Relaxed structures from a DFT study of interstitial H at the Σ9 (221)[1-10] symmetric tilt grain boundary in CsCl-type NiAl

They can include metastable forms and reference structures, such as a clean host or a free molecule. Learned potentials proposed many of the starting structures, and made any amorphous part.

A periodic cell (Al84HNi84), relaxed in r2SCAN with the first 21 atoms held:
169
Lattice="6.075 6.075 0 -6.075 6.075 0 0 0 27.7289" pbc="T T T"
Al -4.05 4.291 0.31
Al 0 4.291 0.31
Al 4.05 4.291 0.31
Ni 0 2.107 1.282
Ni -4.05 6.519 1.345
Ni 0 6.519 1.345
Ni 4.05 6.519 1.345
Ni -2.025 8.182 1.282
Ni 2.025 8.182 1.282
Ni -2.025 4.365 26.165
Ni 2.025 4.366 26.165
Ni 0 10.44 26.165
Ni -4.05 5.968 26.339
Ni 0 5.968 26.339
Ni 4.05 5.968 26.339
Al -2.025 2.268 27.45
Al 2.025 2.268 27.45
Al 0 8.343 27.45
Al 0 0.327 27.491
Al -2.025 6.402 27.491
Al 2.025 6.402 27.491
Al -2.025 5.582 2.281
Al 2.025 5.582 2.281
Al -0.001 11.655 2.28
Al -2.027 2.734 2.742
Al 2.024 2.735 2.741
Ni -4.052 4.202 2.736
Ni -0.002 4.202 2.735
Ni 4.049 4.201 2.737
Al 0 8.809 2.742
Ni -0.002 1.586 3.656
Ni -2.025 7.662 3.658
Ni 2.024 7.66 3.659
Al -4.051 6.259 4.002
Al -0.001 6.257 4.005
Al 4.049 6.257 4.004
Ni -2.029 4.808 4.529
Ni 2.023 4.807 4.531
Ni -0.001 10.881 4.529
Al -0.003 3.52 5.031
Al -2.025 9.595 5.037
Al 2.023 9.593 5.034
Ni -2.027 2.162 5.433
Ni 2.024 2.166 5.426
Ni -0.002 8.236 5.436
Al -0.001 0.801 5.95
Al -2.027 6.875 5.95
Al 2.024 6.872 5.95
Ni -4.053 5.54 6.404
Ni -0.004 5.536 6.412
Ni 4.05 5.54 6.411
Al -2.03 4.183 6.907
Al 2.025 4.182 6.912
Al -0.001 10.259 6.909
Ni -0.006 2.837 7.381
Ni -2.022 8.904 7.395
Ni 2.022 8.897 7.389
Al -4.052 7.577 7.82
Al -0.001 7.564 7.833
Al 4.049 7.571 7.833
Ni 0.001 0.14 8.366
Ni -2.026 6.209 8.356
Ni 2.026 6.21 8.36
Al -4.056 4.845 8.774
Al 0 4.858 8.786
Al 4.047 4.855 8.783
Ni 2.023 3.543 9.313
Ni -2.031 3.554 9.3
Ni -0.004 9.602 9.296
Al -0.013 2.15 9.754
Al -2.024 8.205 9.781
Al 2.028 8.2 9.776
Ni -4.018 6.831 10.101
Ni 0.001 6.843 10.146
Ni 4.064 6.844 10.141
Al -2.023 5.59 10.895
Al 2.029 5.61 10.881
Al -0.027 11.615 10.856
Ni -4.055 4.115 11.088
Ni 0.002 4.127 11.098
Ni 4.051 4.122 11.098
H -4.909 7.122 11.441
Al -2.03 2.808 11.632
Al -0.001 8.867 11.637
Al 2.036 2.9 11.679
Ni -2.036 7.817 12.325
Ni 2.026 7.81 12.32
Ni -0.018 1.77 12.384
Ni -4.052 6.18 12.494
Ni -0.001 6.21 12.47
Ni 4.06 6.212 12.463
Al -0.005 3.853 13.603
Al -2.018 5.779 13.64
Al 2.031 5.776 13.63
Al -2.019 9.909 13.596
Al 2.025 9.905 13.588
Al -0.015 11.839 13.645
Al -4.042 7.892 14.195
Al 0.002 7.888 14.18
Al 4.046 7.891 14.179
Ni -2.028 4 15.165
Ni 2.027 4.004 15.162
Ni -4.053 5.659 15.209
Ni 0 5.663 15.219
Ni 4.049 5.658 15.218
Ni -0.003 10.066 15.164
Al 0 0.515 16.157
Al -2.028 6.588 16.159
Al 2.026 6.59 16.155
Al 0.001 3.362 16.621
Ni -4.05 7.97 16.615
Ni 0.002 7.968 16.612
Ni 4.05 7.97 16.611
Al -2.026 9.435 16.622
Al 2.025 9.438 16.617
Ni -2.024 4.505 17.538
Ni 2.026 4.508 17.539
Ni 0 10.581 17.537
Al -4.051 5.909 17.878
Al -0.001 5.91 17.879
Al 4.05 5.91 17.879
Ni 0.001 1.283 18.408
Ni -2.026 7.359 18.408
Ni 2.025 7.358 18.407
Al -2.025 2.572 18.912
Al 2.025 2.573 18.913
Al -0.001 8.648 18.912
Ni 0.001 3.929 19.313
Ni -2.025 10.005 19.313
Ni 2.026 10.003 19.311
Al -2.026 5.289 19.829
Al 2.025 5.29 19.829
Al 0 11.363 19.828
Ni -4.05 6.625 20.284
Ni 0 6.626 20.283
Ni 4.051 6.625 20.283
Al -0.001 1.906 20.786
Al -2.026 7.98 20.786
Al 2.024 7.98 20.785
Ni -2.026 3.258 21.271
Ni 2.024 3.259 21.271
Ni -0.001 9.333 21.271
Al -4.051 4.593 21.711
Al -0.001 4.594 21.712
Al 4.049 4.594 21.712
Ni -2.028 5.95 22.234
Ni 2.022 5.95 22.234
Ni -0.002 12.025 22.234
Al -4.051 7.3 22.66
Al -0.002 7.3 22.66
Al 4.049 7.3 22.66
Ni -0.002 2.541 23.174
Ni -2.027 8.616 23.174
Ni 2.023 8.615 23.174
Al -2.026 3.956 23.648
Al 2.024 3.956 23.648
Al -0.001 10.031 23.648
Ni -4.052 5.311 24.027
Ni -0.002 5.312 24.028
Ni 4.049 5.312 24.028
Al -0.001 0.498 24.749
Al -2.026 6.573 24.749
Al 2.024 6.573 24.749
Ni -4.052 8.04 24.964
Ni -0.002 8.04 24.964
Ni 4.048 8.04 24.964
Al 0 3.274 25.512
Al -2.026 9.349 25.512
Al 2.024 9.349 25.512

A periodic cell (Al84HNi84), relaxed in r2SCAN with the first 21 atoms held:
169
Lattice="6.075 6.075 0 -6.075 6.075 0 0 0 27.7289" pbc="T T T"
Al -4.05 4.291 0.31
Al 0 4.291 0.31
Al 4.05 4.291 0.31
Ni 0 2.107 1.282
Ni -4.05 6.519 1.345
Ni 0 6.519 1.345
Ni 4.05 6.519 1.345
Ni -2.025 8.182 1.282
Ni 2.025 8.182 1.282
Ni -2.025 4.365 26.165
Ni 2.025 4.366 26.165
Ni 0 10.44 26.165
Ni -4.05 5.968 26.339
Ni 0 5.968 26.339
Ni 4.05 5.968 26.339
Al -2.025 2.268 27.45
Al 2.025 2.268 27.45
Al 0 8.343 27.45
Al 0 0.327 27.491
Al -2.025 6.402 27.491
Al 2.025 6.402 27.491
Al -2.025 5.586 2.283
Al 2.025 5.589 2.283
Al -0.001 11.661 2.283
Al -2.026 2.738 2.741
Al 2.024 2.738 2.738
Ni -4.052 4.205 2.738
Ni -0.003 4.206 2.737
Ni 4.049 4.205 2.737
Al 0 8.813 2.742
Ni -0.003 1.593 3.66
Ni -2.024 7.668 3.66
Ni 2.024 7.67 3.663
Al -4.051 6.265 4.001
Al 0 6.265 4.006
Al 4.048 6.265 4.006
Ni -2.028 4.82 4.535
Ni 2.024 4.812 4.529
Ni 0 10.896 4.535
Al -0.005 3.528 5.035
Al -2.022 9.603 5.035
Al 2.024 9.603 5.038
Ni -2.029 2.171 5.439
Ni 2.024 2.174 5.418
Ni 0.001 8.245 5.439
Al -0.003 0.811 5.954
Al -2.024 6.885 5.954
Al 2.024 6.88 5.954
Ni -0.002 5.543 6.412
Ni 4.051 5.543 6.411
Ni -4.051 5.553 6.403
Al -2.031 4.195 6.918
Al 2.023 4.189 6.907
Al 0.003 10.27 6.917
Ni -0.01 2.842 7.389
Ni -2.019 8.917 7.388
Ni 2.023 8.909 7.393
Al -4.052 7.594 7.81
Al -0.001 7.578 7.838
Al 4.047 7.578 7.839
Ni 0.009 0.153 8.371
Ni -2.038 6.228 8.372
Ni 2.023 6.201 8.362
Al -4.052 4.875 8.781
Al -0.009 4.867 8.785
Al 4.055 4.866 8.784
Ni -2.043 3.57 9.319
Ni 2.023 3.566 9.303
Ni 0.014 9.644 9.318
Al -0.027 2.156 9.77
Al -2.004 8.231 9.77
Al 2.023 8.192 9.762
Ni 4.036 6.851 10.15
Ni -4.053 6.989 10.114
Ni 0.008 6.852 10.15
Al -1.982 5.604 10.876
Al 2.022 5.597 10.889
Al -0.048 11.679 10.875
H -4.05 5.623 11.004
Ni -0.002 4.129 11.102
Ni 4.047 4.129 11.101
Ni 2.023 10.104 11.13
Al -2.02 2.791 11.649
Al -0.012 8.867 11.649
Al 2.022 2.848 11.664
Ni 0.006 1.728 12.309
Ni -2.037 7.803 12.308
Ni 2.021 7.785 12.318
Ni -4.052 6.198 12.499
Ni -0.005 6.2 12.476
Ni 4.049 6.2 12.475
Al -0.007 3.822 13.593
Al -2.02 5.764 13.64
Al 2.022 5.76 13.634
Al -2.025 9.897 13.592
Al 2.022 9.879 13.611
Al -0.011 11.839 13.639
Al -4.054 7.887 14.186
Al -0.004 7.874 14.184
Al 4.048 7.874 14.184
Ni -2.027 3.983 15.161
Ni 2.022 3.989 15.16
Ni -0.004 5.646 15.215
Ni 4.048 5.646 15.215
Ni -4.053 5.652 15.204
Ni -0.004 10.058 15.161
Al -0.002 0.501 16.158
Al -2.028 6.576 16.158
Al 2.023 6.578 16.155
Al -0.002 3.35 16.619
Ni -4.051 7.958 16.611
Ni -0.001 7.957 16.613
Ni 4.049 7.957 16.613
Al -2.027 9.425 16.619
Al 2.023 9.428 16.62
Ni -2.025 4.496 17.537
Ni 2.024 4.496 17.536
Ni -0.002 10.571 17.537
Al -4.052 5.899 17.878
Al -0.002 5.899 17.879
Al 4.048 5.899 17.879
Ni -0.002 1.274 18.407
Ni -2.027 7.349 18.408
Ni 2.023 7.349 18.407
Al -2.027 2.564 18.912
Al 2.023 2.563 18.911
Al -0.002 8.639 18.912
Ni 0 3.92 19.313
Ni -2.026 9.995 19.313
Ni 2.024 9.995 19.312
Al -2.027 5.281 19.828
Al 2.023 5.281 19.828
Al -0.001 11.356 19.828
Ni -4.051 6.618 20.284
Ni -0.001 6.618 20.283
Ni 4.049 6.618 20.284
Al -0.002 1.898 20.785
Al -2.027 7.973 20.786
Al 2.023 7.974 20.785
Ni -2.027 3.252 21.271
Ni 2.023 3.252 21.27
Ni -0.002 9.327 21.271
Al -4.052 4.588 21.711
Al -0.002 4.588 21.712
Al 4.048 4.588 21.712
Ni -2.028 5.945 22.233
Ni 2.022 5.945 22.233
Ni -0.003 12.02 22.233
Al -4.052 7.295 22.66
Al -0.002 7.295 22.66
Al 4.048 7.295 22.66
Ni -0.002 2.536 23.174
Ni -2.027 8.611 23.174
Ni 2.023 8.611 23.173
Al -2.026 3.952 23.648
Al 2.023 3.952 23.647
Al -0.002 10.027 23.648
Ni -4.052 5.307 24.028
Ni -0.002 5.307 24.028
Ni 4.048 5.307 24.028
Al -0.001 0.495 24.748
Al -2.027 6.57 24.748
Al 2.023 6.57 24.748
Ni -4.052 8.038 24.964
Ni -0.003 8.038 24.964
Ni 4.048 8.038 24.964
Al -0.001 3.271 25.513
Al -2.026 9.346 25.513
Al 2.024 9.346 25.513

A periodic cell (Al84HNi84), relaxed in r2SCAN with the first 21 atoms held:
169
Lattice="6.075 6.075 0 -6.075 6.075 0 0 0 27.7289" pbc="T T T"
Al -4.05 4.291 0.31
Al 0 4.291 0.31
Al 4.05 4.291 0.31
Ni 0 2.107 1.282
Ni -4.05 6.519 1.345
Ni 0 6.519 1.345
Ni 4.05 6.519 1.345
Ni -2.025 8.182 1.282
Ni 2.025 8.182 1.282
Ni -2.025 4.365 26.165
Ni 2.025 4.366 26.165
Ni 0 10.44 26.165
Ni -4.05 5.968 26.339
Ni 0 5.968 26.339
Ni 4.05 5.968 26.339
Al -2.025 2.268 27.45
Al 2.025 2.268 27.45
Al 0 8.343 27.45
Al 0 0.327 27.491
Al -2.025 6.402 27.491
Al 2.025 6.402 27.491
Al -2.025 5.581 2.281
Al 2.025 5.581 2.281
Al 0 11.656 2.281
Al -2.026 2.735 2.742
Al 2.024 2.735 2.742
Ni -4.052 4.202 2.736
Ni -0.002 4.202 2.736
Ni 4.048 4.202 2.736
Al -0.001 8.81 2.742
Ni -0.001 1.586 3.657
Ni -2.026 7.662 3.657
Ni 2.024 7.661 3.657
Al -4.051 6.258 4.003
Al -0.001 6.258 4.003
Al 4.049 6.258 4.003
Ni -2.027 4.807 4.53
Ni 2.023 4.808 4.53
Ni -0.002 10.882 4.53
Al -0.001 3.519 5.034
Al -2.026 9.594 5.034
Al 2.024 9.593 5.034
Ni -2.026 2.162 5.434
Ni 2.023 2.163 5.433
Ni -0.002 8.237 5.434
Al -0.001 0.801 5.949
Al -2.026 6.876 5.949
Al 2.024 6.875 5.949
Ni -4.051 5.539 6.406
Ni -0.002 5.539 6.407
Ni 4.049 5.539 6.407
Al -2.027 4.183 6.908
Al 2.023 4.184 6.907
Al -0.002 10.258 6.908
Ni -0.003 2.83 7.393
Ni -2.028 8.905 7.393
Ni 2.022 8.903 7.392
Al -4.053 7.569 7.832
Al -0.003 7.569 7.833
Al 4.048 7.569 7.833
Ni -0.003 0.136 8.354
Ni -2.028 6.211 8.354
Ni 2.022 6.212 8.355
Al -4.053 4.858 8.78
Al -0.003 4.86 8.783
Al 4.047 4.86 8.783
Ni -2.027 3.545 9.297
Ni 2.022 3.546 9.294
Ni -0.004 9.62 9.297
Al -0.004 2.128 9.771
Al -2.029 8.203 9.771
Al 2.021 8.203 9.771
Ni -4.054 6.844 10.143
Ni -0.004 6.848 10.146
Ni 4.046 6.848 10.146
Al -2.028 5.587 10.873
Al 2.021 5.588 10.876
Al -0.005 11.662 10.872
Ni -4.053 4.119 11.085
Ni -0.002 4.118 11.088
Ni 4.046 4.118 11.088
Al -2.028 2.807 11.633
Al 2.021 2.805 11.625
Al -0.006 8.882 11.633
Ni -0.003 1.721 12.299
Ni -2.031 7.795 12.299
Ni 2.02 7.802 12.296
Ni -4.054 6.185 12.454
Ni -0.004 6.194 12.459
Ni 4.045 6.194 12.459
Al -0.005 3.821 13.575
Al -2.028 5.759 13.617
Al 2.021 5.778 13.618
Al -2.029 9.896 13.575
Al 2.021 9.89 13.572
Al -0.006 11.834 13.617
Al -4.056 7.861 14.142
Al -0.007 7.873 14.164
Al 4.047 7.873 14.164
Ni -2.027 3.984 15.144
Ni 2.02 3.987 15.118
Ni -0.006 10.058 15.144
Ni -4.054 5.63 15.188
Ni 0 5.647 15.199
Ni 4.042 5.646 15.199
Al -0.011 0.483 16.142
Al -2.021 6.558 16.142
Al 2.022 6.605 16.137
Al -0.048 3.361 16.632
H 2.032 3.371 16.594
Ni -4.052 7.859 16.574
Ni 0.001 7.962 16.598
Ni 4.045 7.963 16.598
Al -1.98 9.437 16.633
Al 2.023 9.431 16.6
Ni -2.039 4.497 17.532
Ni 0.012 10.572 17.532
Ni 2.023 4.632 17.594
Al -4.052 5.884 17.891
Al -0.024 5.925 17.884
Al 4.068 5.925 17.885
Ni 0.012 1.296 18.384
Ni -2.042 7.372 18.384
Ni 2.022 7.36 18.404
Al -2.02 2.566 18.909
Al 2.023 2.576 18.913
Al -0.01 8.642 18.909
Ni 0.007 3.934 19.299
Ni -2.035 10.01 19.3
Ni 2.024 9.982 19.308
Al -2.028 5.287 19.823
Al -0.001 11.362 19.823
Al 2.023 5.303 19.865
Ni -4.052 6.62 20.285
Ni -0.011 6.629 20.29
Ni 4.058 6.628 20.29
Al 0.003 1.907 20.777
Al -2.032 7.982 20.777
Al 2.023 7.976 20.788
Ni -2.026 3.253 21.266
Ni 2.022 3.26 21.279
Ni -0.004 9.328 21.267
Al -4.052 4.589 21.708
Al -0.005 4.594 21.71
Al 4.05 4.594 21.71
Ni -2.03 5.95 22.229
Ni -0.001 12.025 22.23
Ni 2.022 5.954 22.253
Al -4.052 7.3 22.659
Al -0.006 7.302 22.661
Al 4.052 7.302 22.661
Ni -0.001 2.544 23.171
Ni -2.029 8.619 23.172
Ni 2.023 8.613 23.176
Al -2.027 3.956 23.645
Al -0.001 10.031 23.645
Al 2.023 3.957 23.652
Ni -4.052 5.313 24.024
Ni -0.004 5.313 24.027
Ni 4.05 5.312 24.027
Al -0.001 0.498 24.748
Al -2.028 6.573 24.748
Al 2.023 6.574 24.753
Ni -4.053 8.04 24.964
Ni -0.004 8.04 24.964
Ni 4.048 8.041 24.964
Al -0.001 3.275 25.512
Al -2.026 9.35 25.512
Al 2.024 9.351 25.512

A periodic cell (Al84HNi84), relaxed in r2SCAN with the first 21 atoms held:
169
Lattice="6.075 6.075 0 -6.075 6.075 0 0 0 27.7289" pbc="T T T"
Al -4.05 4.291 0.31
Al 0 4.291 0.31
Al 4.05 4.291 0.31
Ni 0 2.107 1.282
Ni -4.05 6.519 1.345
Ni 0 6.519 1.345
Ni 4.05 6.519 1.345
Ni -2.025 8.182 1.282
Ni 2.025 8.182 1.282
Ni -2.025 4.365 26.165
Ni 2.025 4.366 26.165
Ni 0 10.44 26.165
Ni -4.05 5.968 26.339
Ni 0 5.968 26.339
Ni 4.05 5.968 26.339
Al -2.025 2.268 27.45
Al 2.025 2.268 27.45
Al 0 8.343 27.45
Al 0 0.327 27.491
Al -2.025 6.402 27.491
Al 2.025 6.402 27.491
Al -2.025 5.582 2.279
Al 2.025 5.583 2.279
Al 0 11.658 2.279
Al -2.025 2.737 2.74
Al 2.025 2.737 2.74
Ni -4.052 4.204 2.735
Ni -0.001 4.204 2.735
Ni 4.048 4.205 2.733
Al -0.001 8.812 2.739
Ni 0.001 1.589 3.655
Ni -2.025 7.663 3.655
Ni 2.023 7.665 3.654
Al -4.05 6.261 4.001
Al 0 6.261 4
Al 4.05 6.263 3.997
Ni -2.026 4.809 4.527
Ni 2.024 4.811 4.526
Ni -0.001 10.887 4.526
Al 0 3.522 5.032
Al -2.025 9.598 5.029
Al 2.025 9.598 5.031
Ni -2.026 2.166 5.429
Ni 2.026 2.167 5.43
Ni -0.001 8.242 5.428
Al 0.001 0.806 5.946
Al -2.025 6.879 5.945
Al 2.024 6.881 5.945
Ni -4.049 5.544 6.404
Ni 0 5.544 6.402
Ni 4.05 5.548 6.394
Al -2.025 4.186 6.903
Al 2.025 4.189 6.901
Al 0 10.265 6.901
Ni 0.002 2.833 7.39
Ni -2.026 8.909 7.383
Ni 2.022 8.91 7.388
Al -4.049 7.575 7.83
Al -0.002 7.575 7.827
Al 4.05 7.577 7.827
Ni -2.025 6.212 8.35
Ni 2.023 6.22 8.348
Ni 0.003 0.146 8.351
Al -4.051 4.864 8.778
Al 0.001 4.862 8.775
Al 4.049 4.873 8.758
Ni -2.023 3.553 9.29
Ni 2.027 3.555 9.289
Ni -0.003 9.631 9.284
Al 0.001 2.137 9.771
Al -2.027 8.203 9.76
Al 2.024 8.211 9.766
Ni -4.051 6.848 10.141
Ni -0.002 6.843 10.135
Ni 4.051 6.853 10.137
Al -2.028 5.597 10.877
Al 2.026 5.602 10.874
Al -0.002 11.675 10.88
Ni 4.05 4.134 11.04
Ni -4.053 4.132 11.084
Ni 0.004 4.135 11.086
Al -2.026 2.817 11.619
Al 2.022 2.813 11.62
Al 0.003 8.873 11.604
Ni -0.003 1.747 12.304
Ni -2.031 7.815 12.302
Ni 2.025 7.824 12.3
Ni -4.05 6.208 12.461
Ni -0.009 6.216 12.456
Ni 4.047 6.209 12.457
Al -1.972 9.947 13.44
Al -0.005 3.842 13.575
Al -2.028 5.781 13.628
Al 2.005 5.802 13.618
Al 2.013 9.917 13.577
Al 0.011 11.874 13.63
Al -4.057 7.89 14.167
Al -0.022 7.898 14.166
Al 4.045 7.909 14.152
Ni -2.033 3.998 15.152
Ni 2.022 4.008 15.166
H 3.609 4.12 15.222
Ni -4.05 5.664 15.205
Ni -0.004 5.66 15.199
Ni 4.058 5.689 15.16
Ni 0.001 10.077 15.158
Al -0.003 0.497 16.161
Al -2.029 6.588 16.152
Al 2.018 6.572 16.159
Al -0.002 3.36 16.608
Ni -4.065 7.957 16.614
Ni 0.001 7.964 16.604
Ni 4.046 7.956 16.596
Al 2.023 9.43 16.61
Al -2.024 9.348 16.862
Ni -2.029 4.5 17.53
Ni 0.006 10.567 17.543
Ni 1.998 4.497 17.58
Al -4.055 5.897 17.881
Al -0.009 5.9 17.881
Al 4.044 5.902 17.886
Ni -0.005 1.275 18.407
Ni -2.032 7.309 18.43
Ni 2.016 7.346 18.406
Al -2.032 2.559 18.902
Al 2.021 2.553 18.926
Al -0.008 8.629 18.92
Ni -0.01 3.914 19.321
Ni -2.03 10.007 19.342
Ni 2.018 9.986 19.309
Al -2.033 5.265 19.837
Al 2.015 5.285 19.846
Al -0.001 11.357 19.833
Ni -4.052 6.61 20.293
Ni -0.011 6.612 20.293
Ni 4.048 6.62 20.288
Al -0.002 1.894 20.789
Al -2.031 7.971 20.797
Al 2.018 7.97 20.788
Ni -2.027 3.243 21.264
Ni 2.022 3.251 21.281
Ni -0.01 9.326 21.272
Al -4.054 4.58 21.714
Al -0.006 4.583 21.718
Al 4.045 4.591 21.726
Ni -2.031 5.94 22.238
Ni 2.015 5.947 22.244
Ni 0 12.019 22.239
Al -4.052 7.292 22.666
Al -0.007 7.295 22.665
Al 4.047 7.294 22.663
Ni -0.001 2.533 23.178
Ni -2.03 8.61 23.183
Ni 2.021 8.608 23.175
Al -2.028 3.947 23.647
Al 2.022 3.952 23.654
Al -0.003 10.025 23.65
Ni -4.052 5.301 24.03
Ni -0.007 5.304 24.032
Ni 4.047 5.308 24.033
Al 0 0.494 24.751
Al -2.029 6.568 24.75
Al 2.021 6.57 24.751
Ni -4.053 8.038 24.968
Ni -0.005 8.038 24.968
Ni 4.048 8.036 24.966
Al -0.001 3.269 25.516
Al -2.026 9.345 25.518
Al 2.024 9.343 25.515

A periodic cell (Al84HNi84), relaxed in r2SCAN with the first 21 atoms held:
169
Lattice="6.075 6.075 0 -6.075 6.075 0 0 0 27.7289" pbc="T T T"
Al -4.05 4.291 0.31
Al 0 4.291 0.31
Al 4.05 4.291 0.31
Ni 0 2.107 1.282
Ni -4.05 6.519 1.345
Ni 0 6.519 1.345
Ni 4.05 6.519 1.345
Ni -2.025 8.182 1.282
Ni 2.025 8.182 1.282
Ni -2.025 4.365 26.165
Ni 2.025 4.366 26.165
Ni 0 10.44 26.165
Ni -4.05 5.968 26.339
Ni 0 5.968 26.339
Ni 4.05 5.968 26.339
Al -2.025 2.268 27.45
Al 2.025 2.268 27.45
Al 0 8.343 27.45
Al 0 0.327 27.491
Al -2.025 6.402 27.491
Al 2.025 6.402 27.491
Al -2.027 5.593 2.285
Al 2.023 5.593 2.285
Al -0.002 11.666 2.284
Al -2.029 2.743 2.739
Al 2.022 2.744 2.74
Ni -4.055 4.209 2.739
Ni -0.005 4.211 2.737
Ni 4.045 4.21 2.74
Al -0.003 8.817 2.741
Ni -0.005 1.601 3.659
Ni -2.031 7.677 3.664
Ni 2.02 7.675 3.664
Al -4.055 6.272 4.005
Al -0.005 6.271 4.007
Al 4.045 6.272 4.007
Ni -2.034 4.824 4.533
Ni 2.02 4.827 4.537
Ni -0.006 10.898 4.535
Al -0.007 3.538 5.033
Al -2.032 9.612 5.042
Al 2.017 9.609 5.04
Ni -2.032 2.181 5.436
Ni 2.018 2.181 5.436
Ni -0.009 8.252 5.439
Al -0.009 0.821 5.948
Al -2.035 6.894 5.956
Al 2.016 6.895 5.959
Ni -4.062 5.558 6.41
Ni -0.011 5.556 6.412
Ni 4.042 5.561 6.416
Al -2.039 4.204 6.912
Al 2.015 4.206 6.917
Al -0.014 10.276 6.913
Ni -0.011 2.855 7.383
Ni -2.038 8.926 7.404
Ni 2.007 8.928 7.402
Al -4.064 7.59 7.84
Al -0.015 7.587 7.841
Al 4.032 7.598 7.84
Ni -0.021 0.163 8.343
Ni -2.043 6.229 8.363
Ni 2.013 6.24 8.371
Al -4.075 4.887 8.789
Al -0.012 4.883 8.793
Al 4.032 4.894 8.796
Ni -2.052 3.586 9.301
Ni 2.015 3.565 9.306
Ni -0.022 9.64 9.301
Al -0.02 2.166 9.742
Al -2.044 8.217 9.779
Al 2.002 8.24 9.783
Ni -4.078 6.871 10.163
Ni -0.016 6.872 10.161
Ni 4.035 6.906 10.171
Al -0.035 11.672 10.839
Al -2.046 5.622 10.879
Al 2.012 5.605 10.876
Ni -0.013 4.128 11.105
Ni 4.033 4.12 11.087
Ni -4.087 4.171 11.112
Al -2.082 2.884 11.644
Al -0.014 8.904 11.646
Al 2.006 2.822 11.655
Ni -0.12 1.714 12.179
Ni -2.024 7.803 12.328
Ni 2.008 7.808 12.302
Ni -4.082 6.247 12.525
Ni -0.005 6.203 12.463
Ni 4.013 6.175 12.466
H 0.97 1.215 13.209
Al 0.011 3.798 13.585
Al -2.006 5.725 13.621
Al 2.003 5.761 13.628
Al -2.025 9.926 13.561
Al 2.01 9.888 13.601
Al -0.05 11.766 13.599
Al -0.037 7.866 14.182
Al 4.005 7.863 14.156
Al -3.655 7.886 14.294
Ni -2.006 3.956 15.145
Ni 2.034 3.975 15.146
Ni -4.024 5.624 15.228
Ni 0.018 5.625 15.208
Ni 4.058 5.649 15.201
Ni 0.011 10.052 15.162
Al 0.02 0.479 16.145
Al -1.992 6.538 16.17
Al 2.034 6.562 16.155
Al 0.019 3.334 16.61
Ni -4.038 7.937 16.631
Ni 0.019 7.945 16.614
Ni 4.068 7.942 16.597
Al -2.011 9.41 16.611
Al 2.041 9.41 16.618
Ni -2.007 4.474 17.529
Ni 2.042 4.481 17.53
Ni 0.015 10.552 17.537
Al -4.035 5.879 17.884
Al 0.018 5.884 17.884
Al 4.066 5.887 17.871
Ni 0.017 1.26 18.399
Ni -2.01 7.337 18.412
Ni 2.038 7.336 18.405
Al -2.01 2.546 18.904
Al 2.039 2.554 18.919
Al 0.013 8.624 18.914
Ni 0.013 3.906 19.312
Ni -2.009 9.986 19.312
Ni 2.04 9.978 19.313
Al -2.013 5.266 19.824
Al 2.037 5.269 19.825
Al 0.013 11.345 19.826
Ni -4.036 6.605 20.286
Ni 0.01 6.605 20.287
Ni 4.061 6.606 20.278
Al 0.01 1.886 20.782
Al -2.015 7.964 20.787
Al 2.035 7.961 20.785
Ni -2.016 3.24 21.266
Ni 2.033 3.243 21.274
Ni 0.009 9.317 21.271
Al -4.042 4.577 21.712
Al 0.006 4.577 21.711
Al 4.058 4.58 21.711
Ni -2.02 5.936 22.232
Ni 2.028 5.936 22.232
Ni 0.006 12.011 22.231
Al -4.044 7.287 22.662
Al 0.005 7.287 22.662
Al 4.055 7.286 22.658
Ni 0.004 2.528 23.173
Ni -2.022 8.605 23.174
Ni 2.029 8.603 23.174
Al -2.021 3.945 23.645
Al 2.029 3.947 23.648
Al 0.004 10.021 23.647
Ni -4.045 5.3 24.029
Ni 0.002 5.299 24.028
Ni 4.054 5.301 24.028
Al 0.003 0.49 24.747
Al -2.023 6.566 24.747
Al 2.027 6.566 24.747
Ni -4.049 8.035 24.965
Ni 0 8.035 24.965
Ni 4.051 8.034 24.963
Al 0.001 3.267 25.514
Al -2.024 9.343 25.514
Al 2.026 9.342 25.514
